Relaxed point defects in Hf5O2N5 (C2/m)

Each is one defect in a periodic cell, named by the atoms that it adds and removes. Nearby atoms may have rearranged, and its site needn't be the most stable one. Unless it was free, the lattice is the bulk crystal's, which may come from another functional.

One interstitial He atom (HeHf10N10O4), relaxed in r2SCAN with the lattice free:
25
Lattice="5.2246 -1.5378 0.0142 5.2232 4.6089 0.0199 2.8099 7.691 8.7763" pbc="T T T"
Hf 5.208 1.547 0.056
Hf 5.22 4.588 0.07
N 1.528 1.526 0.485
N 6.724 3.071 0.533
Hf 2.623 3.064 1.708
Hf 7.857 4.607 1.727
O 4.199 1.64 1.929
O 4.173 4.494 1.935
He 10.468 4.591 2.051
N 6.862 3.074 3.182
N 6.947 6.157 3.226
Hf 5.407 4.6 3.816
Hf 10.631 6.164 3.844
N 4.047 6.144 4.443
N 9.317 7.689 4.576
Hf 2.684 4.615 5.126
Hf 7.902 6.145 5.145
N 6.434 4.61 5.739
N 6.431 7.682 5.757
O 9.039 6.132 6.996
O 9.031 9.239 6.991
Hf 5.408 6.148 7.188
Hf 10.61 7.682 7.174
N 6.535 7.684 8.396
N 11.76 9.221 8.362

One Hf vacancy (Hf39N40O16), relaxed in r2SCAN:
95
Lattice="2.4275 6.12 -8.7646 -2.4275 6.12 8.7646 3.1042 0 26.29" pbc="T T T"
Hf 2.412 6.12 -8.701
O 1.004 3.065 -1.866
O 1.032 6.12 -1.891
O 1.004 9.175 -1.866
Hf 0.01 6.12 -0.019
N 1.492 4.593 0.466
N 1.492 7.647 0.466
Hf 2.642 6.12 1.679
N 1.609 4.597 3.105
N 1.609 7.643 3.105
Hf 0.153 2.895 3.666
Hf 0.157 6.12 3.692
Hf 0.153 9.345 3.666
N -1.21 4.594 4.368
N -1.21 7.646 4.368
Hf 2.607 4.571 5.045
Hf 2.607 7.669 5.045
N 1.14 3.041 5.663
N 1.162 6.12 5.668
N 1.14 9.199 5.663
O -1.435 6.12 6.905
Hf 0.186 1.514 7.106
Hf 0.132 4.596 7.087
Hf 0.132 7.644 7.087
Hf 0.186 10.726 7.106
N 1.303 3.062 8.296
N 1.289 6.12 8.279
N 1.303 9.177 8.296
Hf 2.761 4.605 8.768
Hf 2.761 7.635 8.768
N -0.94 4.594 9.236
N 4.26 6.12 9.241
N -0.94 7.646 9.236
Hf 0.207 3.057 10.425
Hf 0.207 9.182 10.425
O 1.781 4.601 10.635
Hf 0.131 6.12 10.601
O 1.781 7.638 10.635
O 1.787 1.549 10.654
O 1.787 10.691 10.654
N -0.682 4.464 11.846
N -0.682 7.776 11.846
N 4.36 6.12 11.861
Hf 2.893 4.584 12.486
Hf 2.893 7.656 12.486
N 1.513 6.12 13.104
N 1.555 0 13.164
N 1.603 3.056 13.252
N 1.603 9.184 13.252
Hf 0.119 4.634 13.795
Hf 0.119 7.606 13.795
N 3.934 4.619 14.433
N 3.934 7.621 14.433
N -1.154 6.12 14.632
O 1.341 1.512 15.668
O 1.351 4.593 15.684
O 1.351 7.647 15.684
O 1.341 10.728 15.668
Hf 2.885 3.059 15.828
Hf 2.885 9.181 15.828
Hf 2.913 6.12 15.877
N 4.044 4.574 17.047
N 4.044 7.666 17.047
N -1.143 6.12 17.17
Hf 0.374 4.583 17.554
Hf 0.374 7.657 17.554
N 1.837 3.047 18.002
N 1.837 6.12 18.017
N 1.837 9.193 18.002
Hf 2.959 1.528 19.216
Hf 2.959 10.712 19.216
Hf 3.012 4.605 19.263
O 4.452 6.12 19.324
Hf 3.012 7.635 19.263
N 1.911 3.039 20.621
N 1.936 6.12 20.624
N 1.911 9.2 20.621
Hf 0.505 4.589 21.282
Hf 0.505 7.651 21.282
N 4.212 4.49 21.818
N 4.212 7.75 21.818
Hf 3.168 6.12 22.45
Hf 2.958 3.047 22.593
Hf 2.958 9.193 22.593
N 1.544 4.594 23.186
N 1.544 7.646 23.186
Hf 0.52 6.12 24.571
N 1.617 4.596 25.807
N 1.617 7.644 25.807
Hf 3.1 3.065 26.269
Hf 3.1 9.175 26.269
O 2.119 3.079 28.139
O 2.121 6.12 28.14
O 2.119 9.161 28.139
Hf 0.535 6.12 31.341

One N vacancy (Hf40N39O16), relaxed in r2SCAN:
95
Lattice="2.4275 6.12 -8.7646 -2.4275 6.12 8.7646 3.1042 0 26.29" pbc="T T T"
Hf 2.566 6.12 -5.031
N 1.238 4.591 -4.326
N 1.238 7.649 -4.326
O 0.97 3.034 -1.869
O 0.972 6.12 -1.866
O 0.97 9.206 -1.869
Hf 0.004 3.062 0.007
Hf 0.02 6.12 0.006
Hf 0.004 9.178 0.007
N 1.528 4.603 0.443
N 1.528 7.637 0.443
Hf 2.601 6.12 1.722
N 1.604 4.584 3.088
N 1.604 7.656 3.088
Hf 0.143 3.061 3.705
Hf 0.13 6.12 3.712
Hf 0.143 9.179 3.705
N 3.961 6.12 4.346
Hf 2.621 4.582 5.054
Hf 2.621 7.658 5.054
N 1.148 3.076 5.666
N 1.161 6.12 5.664
N 1.148 9.164 5.666
O -1.448 6.12 6.903
Hf 0.1 1.583 7.018
Hf 0.1 10.657 7.018
Hf 0.154 4.605 7.111
Hf 0.154 7.635 7.111
N 1.276 3.039 8.285
N 1.269 6.12 8.3
N 1.276 9.201 8.285
Hf 2.758 4.608 8.755
Hf -2.417 6.12 8.774
Hf 2.758 7.632 8.755
N -0.924 4.589 9.241
N 4.273 6.12 9.224
N -0.924 7.651 9.241
Hf 0.194 3.047 10.416
Hf 0.194 9.193 10.416
Hf 0.186 6.12 10.463
O 1.781 1.504 10.594
O 1.781 4.585 10.624
O 1.781 7.655 10.624
O 1.781 10.736 10.594
N -0.822 4.603 11.881
N 4.373 6.12 11.856
N -0.822 7.637 11.881
Hf 2.89 4.594 12.474
Hf 2.89 7.646 12.474
N 1.55 3.051 13.14
N 1.547 6.12 13.133
N 1.55 9.189 13.14
Hf 0.197 4.597 13.836
Hf 0.197 7.643 13.836
N 3.92 4.588 14.433
N 3.92 7.652 14.433
N -1.267 6.12 14.56
O 1.329 1.53 15.659
O 1.336 4.591 15.658
O 1.336 7.649 15.658
O 1.329 10.71 15.659
Hf 2.931 3.057 15.843
Hf 2.931 9.183 15.843
Hf 2.93 6.12 15.871
N 4.043 4.593 17.07
N 4.043 7.647 17.07
Hf 0.394 4.526 17.53
Hf 0.394 7.714 17.53
N 1.825 3.066 17.996
N 1.82 6.12 17.976
N 1.825 9.173 17.996
Hf 2.954 1.535 19.195
Hf 2.959 4.604 19.189
Hf 2.959 7.636 19.189
Hf 2.954 10.705 19.195
O 4.572 6.12 19.419
N 1.945 3.063 20.62
N 1.953 6.12 20.625
N 1.945 9.177 20.62
Hf 0.479 4.588 21.223
Hf 0.479 7.652 21.223
Hf 2.957 3.051 22.566
Hf 2.953 6.12 22.591
Hf 2.957 9.189 22.566
N 1.49 4.59 23.191
N 1.49 7.65 23.191
Hf 0.496 6.12 24.645
N 1.612 4.583 25.832
N 1.612 7.657 25.832
O 2.122 3.054 28.162
O 2.116 6.12 28.152
O 2.122 9.186 28.162
N 1.883 4.59 30.658
N 1.883 7.65 30.658
Hf 0.532 6.12 31.338
